Relaxed structures: amorphous C89Si11 at 3.115 g/cm³

A learned potential made each cell by melting and quenching, and DFT then relaxed it at 0 K.

A cell of the glass, at a fixed density (C89Si11), relaxed in r2SCAN+rVV10:
100
Lattice="9.0227 0 0 0 9.0227 0 0 0 9.0227" pbc="T T T"
Si 8.935 2.614 0.077
C 0.932 0.096 0.346
C 8.568 0.639 0.437
C 3.692 8.112 0.415
C 1.905 3.081 0.476
C 3.034 5.724 0.643
C 3.208 0.433 0.935
C 5.792 0.865 0.933
C 4.538 5.925 0.991
C 7.091 4.757 1.225
C 0.22 5.228 1.159
C 6.521 8.547 1.201
C 8.368 3.95 1.279
C 7.943 6.068 1.337
C 4.357 1.185 1.354
C 4.322 7.374 1.593
C 1.839 0.259 1.703
C 6.546 1.862 1.701
C 7.888 0.003 1.754
C 4.389 2.484 1.834
C 5.701 2.942 1.825
C 1.96 2.898 2.064
C 2.6 5.72 2.054
C 5.676 7.739 2.084
C 7.68 1.36 2.235
C 6.056 4.235 2.273
C 4.878 5.154 2.331
C 1.192 5.296 2.338
C 1.342 1.564 2.544
C 3.367 3.202 2.618
C 8.707 3.522 2.659
C 3.489 4.71 2.749
C 3.198 7.066 2.662
C 1.111 3.871 2.816
C 7.711 6.702 2.789
C 8.512 8.018 2.767
C 8.774 2.036 2.89
C 2.169 8.191 2.891
C 6.239 6.957 3.031
C 0.862 7.569 3.325
C 0.812 6.038 3.603
C 5.254 5.994 3.6
C 2.745 0.108 3.91
C 6.514 3.907 3.864
C 8.029 4.236 3.922
C 8.364 5.809 3.934
C 1.819 1.266 3.984
C 3.897 6.55 4.037
C 3.69 2.883 4.19
C 3.214 5.211 4.232
C 8.95 8.426 4.166
C 1.32 3.756 4.321
C 8.642 1.93 4.421
C 6.213 2.505 4.399
C 4.882 2.017 4.534
C 5.564 4.838 4.644
C 1.736 5.233 4.638
C 0.543 0.734 4.684
C 2.267 2.572 4.707
C 3.785 8.856 4.777
C 7.267 1.71 4.876
C 8.95 3.381 4.905
C 4.031 4.18 4.976
C 4.755 0.786 5.146
C 4.081 7.472 5.235
Si 8.22 7.206 5.405
C 7.099 0.923 6.02
Si 5.956 7.524 6.135
C 5.736 0.369 6.183
C 2.175 2.673 6.246
Si 0.902 0.242 6.439
Si 1.463 5.75 6.449
C 3.382 3.658 6.53
Si 6.122 4.984 6.482
C 0.726 7.438 6.671
Si 0.264 3.24 6.799
C 2.465 1.339 6.948
C 8.113 0.602 6.966
Si 3.531 7.084 7.119
C 3.952 1.513 7.337
C 4.332 2.809 7.292
C 3.054 4.814 7.416
C 4.483 5.539 7.464
C 5.061 0.559 7.614
C 0.055 4.907 7.629
Si 6.047 3.123 7.905
C 7.665 5.53 7.924
C 5.794 7.341 8.135
C 4.592 8.256 8.153
C 7.52 0.335 8.323
C 6.181 1.191 8.482
Si 0.834 7.308 8.611
C 5.36 5.887 8.712
Si 2.214 1.417 8.751
C 2.302 4.614 8.848
C 6.544 4.831 8.839
C 0.905 5.298 8.807
C 6.955 7.939 8.849
C 2.685 7.065 8.921
C 7.962 6.837 8.984

A cell of the glass, at a fixed density (C89Si11), relaxed in r2SCAN+rVV10:
100
Lattice="9.0227 0 0 0 9.0227 0 0 0 9.0227" pbc="T T T"
C 1.88 4.613 0.144
C 2.86 2.256 0.234
C 7.795 1.497 0.39
C 5.271 2.487 0.386
C 4.674 4.004 0.383
C 1.479 1.605 0.668
C 3.004 3.755 0.697
Si 0.121 4.12 0.666
C 1.315 0.009 0.792
Si 4.123 8.344 0.778
C 6.694 2.321 0.906
C 6.987 7.822 0.949
C 4.079 1.806 1.038
Si 2.085 6.396 1.378
Si 8.421 0.264 1.591
C 5.212 4.689 1.567
C 5.831 8.214 1.647
C 2.326 8.306 1.7
C 7.23 3.239 1.766
C 6.55 4.465 1.843
C 1.425 1.996 2.148
C 2.585 4.08 2.149
C 3.985 1.435 2.338
C 8.74 5.096 2.343
C 1.449 3.435 2.478
C 4.521 5.311 2.592
C 7.31 5.306 2.615
C 6.108 0.11 2.718
C 0.105 1.626 2.723
C 3.074 5.359 2.686
C 0.563 6.259 2.693
C 8.167 2.821 2.939
C 5.255 1.188 3.044
C 2.639 1.264 3.009
C 2.295 8.819 3.135
C 0.2 3.927 3.187
C 7.369 0.073 3.308
Si 8.602 7.691 3.333
C 6.607 5.672 3.732
C 5.243 5.539 3.759
C 5.752 2.153 3.913
C 0.962 8.798 4.003
C 0.314 1.169 4.108
C 2.654 5.922 4.055
C 7.224 2.383 4.229
C 1.095 5.912 4.214
Si 3.433 7.75 4.213
C 2.562 1.964 4.308
C 7.879 0.987 4.451
C 0.421 4.5 4.542
C 4.871 2.899 4.644
C 3.463 2.882 4.722
C 8.034 7.07 4.949
C 1.24 2.056 5.039
C 7.186 5.836 5.068
C 4.857 5.245 5.15
C 3.301 5.354 5.334
C 0.44 6.812 5.34
C 8.079 4.634 5.382
C 1.083 8.178 5.443
C 7.215 3.363 5.48
C 1.279 3.614 5.458
C 5.473 3.782 5.605
C 2.801 3.876 5.608
Si 5.496 7.893 5.585
C 7.839 0.408 5.85
C 2.529 7.917 5.836
C 7.393 8.014 5.894
C 5.8 6.09 5.962
C 0.276 0.151 6.413
C 2.902 6.472 6.428
C 1.09 1.402 6.513
C 8.655 4.868 6.743
C 0.264 6.23 6.725
C 3.117 8.941 6.687
C 6.997 1.33 6.817
C 7.684 2.636 6.86
C 0.784 3.853 6.904
C 2.486 1.089 7.027
C 4.828 3.673 6.979
C 3.202 3.642 7.052
C 4.442 8.36 7.09
C 0.25 2.471 7.337
C 1.709 6.108 7.309
C 8.221 7.255 7.284
C 5.394 6.025 7.502
C 4.044 6.814 7.489
Si 5.117 1.827 7.622
C 3.168 2.182 7.732
C 1.96 4.597 7.69
C 8.9 8.494 7.753
Si 7.393 4.215 8.026
C 5.379 4.549 8.023
C 5.137 0.008 8.211
Si 7.144 0.23 8.294
C 1.901 7.132 8.404
Si 6.923 6.668 8.534
C 1.049 8.203 8.633
C 3.346 7.012 8.789
C 0.169 2.245 8.956

A cell of the glass, at a fixed density (C89Si11), relaxed in r2SCAN+rVV10:
100
Lattice="9.0227 0 0 0 9.0227 0 0 0 9.0227" pbc="T T T"
C 0.307 0.015 0.18
C 0.335 1.355 0.227
C 3.974 3.542 0.226
C 1.168 5.671 0.413
C 1.187 4.148 0.726
C 3.162 8.376 0.717
C 6.307 3.418 0.816
C 6.596 4.975 0.833
C 5.802 7.578 0.771
C 5.385 6.047 0.973
C 8.715 3.974 1.056
C 5.038 1.003 1.178
C 4.624 8.55 1.236
C 8.201 6.59 1.283
C 0.715 8.43 1.485
C 6.539 1.131 1.631
C 6.972 2.526 1.646
C 2.096 3.36 1.649
C 2.19 8.625 1.635
C 0.311 1.745 1.723
C 3.608 3.407 1.692
C 7.795 5.163 1.744
C 0.495 6.937 1.811
C 7.057 7.629 1.767
C 7.423 0.105 1.926
C 1.682 2.197 2.128
C 8.42 2.921 2.052
C 4.151 2.059 2.279
C 4.819 5.775 2.306
C 8.872 0.444 2.363
C 3.848 4.652 2.447
C 2.515 0.021 3.006
C 2.75 1.527 2.96
Si 4.139 8.385 2.978
C 3.785 6.615 3.085
C 2.928 5.345 3.159
C 7.739 4.863 3.267
C 0.505 6.674 3.31
C 6.818 7.03 3.252
C 8.738 3.758 3.408
C 5.742 5.832 3.478
Si 5.383 2.402 3.791
C 0.048 0.49 3.895
C 6.352 4.508 3.865
Si 1.243 5.066 3.875
C 8.086 6.341 3.857
C 5.093 0.406 4.138
Si 1.234 8.192 4.114
C 4.653 6.475 4.277
C 2.603 2.053 4.404
Si 6.491 8.383 4.458
C 7.821 0.598 4.677
C 7.293 2.014 4.749
C 8.479 2.998 4.669
Si 0.865 1.866 4.936
C 3.762 2.765 5.078
C 4.155 0.255 5.194
C 6.271 4.508 5.374
C 8.023 6.561 5.436
C 4.415 6.918 5.548
C 3.331 1.362 5.565
C 1.025 5.283 5.811
C 3.759 8.124 5.811
C 1.206 7.994 5.944
C 3.498 3.863 5.992
Si 4.685 5.232 5.966
C 7.216 7.73 6.028
C 6.637 2.054 6.067
Si 8.625 4.074 6.113
C 7.335 5.348 6.1
C 7.904 0.074 6.157
C 0.355 6.646 6.225
C 6.088 3.306 6.33
C 2.614 8.378 6.649
C 0.342 0.002 6.728
C 1.101 1.338 6.798
C 2.621 0.93 6.861
C 6.817 0.921 6.853
Si 2.121 4.559 7.056
C 5.545 3.698 7.523
C 6.752 5.761 7.453
C 7.091 7.257 7.462
C 5.349 5.163 7.586
C 8.563 3.149 7.667
C 8.7 7.046 7.76
C 6.042 0.444 7.98
C 3.473 1.537 8.049
C 0.613 2.191 8.02
C 0.457 8.271 8.03
Si 2.335 7.695 8.258
C 1.649 3.282 8.374
C 2.369 5.905 8.443
C 6.282 8.137 8.402
C 2.996 2.705 8.527
C 7.485 5.177 8.599
C 5.004 1.416 8.67
C 8.117 3.876 8.685
C 5.312 2.942 8.795
Si 4.104 5.38 8.863
C 8.668 6.129 8.911

A cell of the glass, at a fixed density (C89Si11), relaxed in r2SCAN+rVV10:
100
Lattice="9.0227 0 0 0 9.0227 0 0 0 9.0227" pbc="T T T"
C 5.394 0.254 0.108
C 4.68 1.594 0.201
C 6.264 5.268 0.216
C 6.073 3.741 0.708
Si 0.714 7.284 0.749
C 7.768 8.721 0.701
C 7.45 3.278 0.758
C 1.723 4.577 0.838
Si 4.981 6.502 0.838
C 6.447 0.258 0.955
C 0.83 5.551 1.095
Si 7.837 5.708 1.122
C 0.391 2.019 1.215
C 2.369 0.519 1.317
C 9.01 0.507 1.44
C 2.988 2.802 1.426
C 8.025 7.475 1.526
C 4.406 2.254 1.685
C 3.693 5.398 1.822
C 1.308 8.618 1.754
C 1.808 1.88 1.865
C 8.079 2.643 1.946
C 2.726 4.185 1.884
C 5.294 3.438 1.958
C 3.588 0.148 2.159
C 6.141 0.643 2.299
C 4.696 1.085 2.599
C 5.571 7.133 2.595
C 7.298 1.477 2.747
C 8.404 0.484 2.796
C 8.025 5.093 2.811
C 3.241 8.117 2.908
Si 0.79 5.459 2.985
C 7.87 8.063 2.953
C 8.074 3.669 3.06
C 3.685 5.89 3.091
C 6.365 8.287 3.136
C 1.756 8.184 3.202
C 5.597 3.96 3.268
C 1.474 1.765 3.405
C 2.221 4.253 3.378
C 4.271 7.166 3.381
Si 6.435 5.644 3.462
C 0.2 1.001 3.898
C 1.001 7.011 3.862
C 6.981 3.379 3.988
C 1.532 0.4 4.099
C 6.989 1.908 4.143
C 8.617 7.459 4.099
C 1.777 3.038 4.192
C 3.343 5.004 4.181
Si 5.309 1.14 4.502
C 4.632 4.124 4.506
C 5.836 8.385 4.64
C 4.657 7.459 4.769
C 8.216 1.472 5.004
C 0.628 3.576 5.028
C 1.422 6.181 5.148
C 2.84 2.606 5.152
C 4.135 2.949 5.23
C 6.916 4.13 5.247
C 0.578 4.898 5.437
C 8.174 7.487 5.378
C 2.007 0.366 5.468
C 5.647 4.668 5.546
C 2.875 5.856 5.491
C 6.897 8.206 5.732
C 8.813 2.648 5.838
C 3.869 7.048 5.791
C 2.642 1.462 5.945
C 7.645 0.448 6.027
C 4.869 1.905 6.123
C 7.619 3.462 6.381
C 1.798 8.461 6.538
Si 0.567 7.059 6.563
C 2.813 5.05 6.822
C 3.748 1.192 6.913
C 5.407 5.027 6.853
C 0.276 5.134 6.93
Si 6.361 2.269 7.184
Si 3.605 8.262 7.299
C 7.786 0.761 7.405
Si 0.412 1.67 7.389
C 1.629 4.654 7.435
C 4.1 4.687 7.421
C 7.988 4.453 7.493
Si 6.569 7.374 7.475
C 6.615 5.383 7.736
C 1.342 0.117 7.859
C 0.332 8.002 8.166
C 4.147 3.684 8.334
C 7.913 8.497 8.264
C 3.394 1.546 8.39
C 5.067 7.936 8.46
C 5.365 2.899 8.653
C 8.272 3.602 8.743
C 1.721 3.746 8.657
C 2.539 0.388 8.817
C 2.975 2.956 8.848
C 0.479 2.81 8.852

A cell of the glass, at a fixed density (C89Si11), relaxed in r2SCAN+rVV10:
100
Lattice="9.0227 0 0 0 9.0227 0 0 0 9.0227" pbc="T T T"
C 6.206 0.334 0.007
C 1.766 6.713 0.016
C 2.538 0.054 0.059
C 0.009 8.633 0.063
C 7.31 5.047 0.27
C 0.63 5.701 0.291
C 7.973 7.594 0.272
C 7.987 3.689 0.422
C 5.66 6.948 0.391
C 4.902 2.907 0.571
C 4.346 7.371 0.572
C 7.314 2.474 0.888
C 6.153 5.725 0.945
C 2.758 4.179 1.024
C 0.799 2.183 1.077
C 3.932 3.475 1.406
C 6.01 0.637 1.519
C 5.982 2.284 1.53
C 8.663 2.99 1.521
C 8.36 8.368 1.492
C 2.435 0.317 1.587
Si 2.858 6.742 1.59
C 1.689 1.567 1.923
C 0.665 5.295 1.91
C 7.301 0.206 2.135
C 2.133 4.998 2.109
C 5.69 5.414 2.183
Si 4.353 8.959 2.278
C 1.786 8.163 2.363
C 8.918 3.976 2.558
C 0.271 7.898 2.6
C 4.234 3.338 2.742
C 5.636 2.944 2.958
C 0.217 6.402 2.97
C 6.228 4.388 3.134
C 4.919 6.132 3.118
C 4.099 7.255 3.137
C 1.595 1.962 3.33
C 7.584 0.439 3.431
C 7.724 4.509 3.406
C 0.903 3.32 3.515
C 2.14 4.351 3.504
C 7.977 5.95 3.507
C 3.368 3.57 3.859
C 8.708 8.646 3.897
Si 2.573 7.782 4.038
C 5.404 5.31 4.248
Si 4.167 1.003 4.331
C 5.699 2.109 4.269
C 2.807 2.219 4.329
C 6.622 0.953 4.378
C 1.231 6.496 4.418
C 7.328 6.673 4.484
Si 1.053 0.658 4.565
C 0.078 3.127 4.75
C 7.947 3.849 4.746
C 1.801 5.203 4.661
C 8.182 7.727 5.031
C 6.189 6.2 5.105
Si 4.336 4.318 5.343
C 6.295 0.152 5.448
C 0.333 2.012 5.618
C 5.697 3.022 5.626
C 0.337 6.98 5.567
C 7.069 3.679 5.787
C 1.73 4.528 5.846
C 4.869 0.17 5.899
Si 2.07 2.702 6.035
C 7.368 8.404 6.127
C 4.434 7.821 6.198
C 5.509 6.744 6.398
C 3.119 7.528 6.448
C 0.046 6.087 6.602
Si 8.187 1.017 6.651
Si 1.57 8.468 6.675
C 5.484 2.317 7.033
C 1.135 5.217 6.993
C 4.681 5.549 6.998
C 4.617 1.107 7.132
C 7.586 3.514 7.242
C 6.808 7.353 7.174
C 7.804 6.143 7.417
C 6.919 2.158 7.473
Si 2.848 6.069 7.566
C 5.438 4.642 7.718
C 6.93 4.799 7.805
Si 2.471 1.531 7.938
C 3.25 3.233 7.851
C 4.8 3.316 8.099
C 8.894 3.411 8.241
C 0.972 4.518 8.319
C 4.872 0.43 8.366
C 8.67 0.887 8.422
C 0.629 2.034 8.621
C 1.375 8.13 8.648
C 2.393 4.102 8.713
C 6.621 7.879 8.701
C 7.272 1.437 8.763
C 8.29 6.184 8.936
C 3.943 8.563 8.896

A cell of the glass, at a fixed density (C89Si11), relaxed in r2SCAN+rVV10:
100
Lattice="9.0227 0 0 0 9.0227 0 0 0 9.0227" pbc="T T T"
C 0.181 2.443 0.184
Si 0.271 6.92 0.354
C 5.778 2.057 0.49
C 2.257 3.322 0.458
C 4.539 8.078 0.638
C 6.976 8.639 0.555
Si 5.223 3.754 0.699
C 3.324 6.118 1.02
C 7.839 0.803 1.087
C 0.816 5.329 1.095
C 6.923 6.241 1.051
C 2.277 1.056 1.198
C 1.367 2.337 1.231
C 7.708 7.453 1.215
C 3.487 3.718 1.335
C 5.689 8.5 1.256
C 6.993 2.045 1.394
C 3.449 7.456 1.57
Si 1.555 8.491 1.595
Si 4.156 1.185 1.759
C 3.594 5.098 1.849
C 7.337 3.182 2.105
C 8.735 0.265 2.156
C 6.485 5.634 2.189
C 6.139 4.163 2.28
C 0.272 4.946 2.262
C 3.924 2.834 2.617
C 8.095 7.979 2.619
C 0.848 2.554 2.666
C 8.747 3.618 2.714
C 5.748 8.642 2.694
C 3.772 7.463 3.115
C 0.201 1.21 3.235
C 6.165 6.589 3.2
C 0.175 7.275 3.25
C 5.005 3.814 3.331
C 4.12 5.089 3.32
C 4.432 8.811 3.315
C 0.362 5.87 3.484
C 6.819 7.929 3.466
C 1.31 8.022 3.541
Si 2.434 3.017 3.741
C 4.828 6.39 3.779
C 2.43 7.129 3.804
C 1.891 5.863 3.877
C 1.235 0.355 4.013
C 8.471 3.947 4.153
C 2.864 4.815 4.21
C 8.223 1.596 4.263
C 8.379 5.27 4.457
C 4.536 0.031 4.834
C 5.331 3.342 4.806
C 8.395 2.818 4.906
C 2.175 0.703 4.97
C 6.927 8.315 4.99
C 7.355 0.792 5.154
Si 5.626 1.537 5.214
C 2.496 2.062 5.342
C 5.121 6.61 5.347
C 3.175 8.775 5.418
C 5.524 8.12 5.605
C 3.323 4.924 5.736
C 7.77 5.919 5.686
C 2.811 7.418 5.701
C 7.866 7.443 5.779
C 4.408 3.835 6.006
C 5.875 4.138 6.022
C 6.182 5.639 6.051
C 3.854 6.367 6.089
C 8.672 2.678 6.317
Si 0.238 8.497 6.398
C 8.173 1.17 6.466
C 2.067 4.684 6.54
C 1.577 7.221 6.489
Si 1.458 2.949 6.556
Si 3.761 2.277 6.839
C 1.102 5.784 6.782
C 8.595 5.402 6.9
C 5.288 1.295 7.046
C 5.481 8.751 7.247
C 8.219 3.828 7.308
C 7.869 7.687 7.344
C 6.655 3.577 7.39
C 5.692 5.833 7.617
C 4.304 6.48 7.647
C 7.524 1.074 7.793
C 6.298 2.026 7.951
C 1.979 5.218 7.952
C 8.12 6.322 7.999
Si 2.513 7.885 7.987
C 6.92 8.689 7.988
C 2.449 2.478 8.086
C 4.418 8 8.101
C 6.063 4.59 8.329
Si 1.628 0.851 8.47
C 3.054 6.099 8.545
C 0.069 3.611 8.566
C 6.853 5.827 8.674
C 8.594 1.214 8.855
C 1.276 4.432 9.016
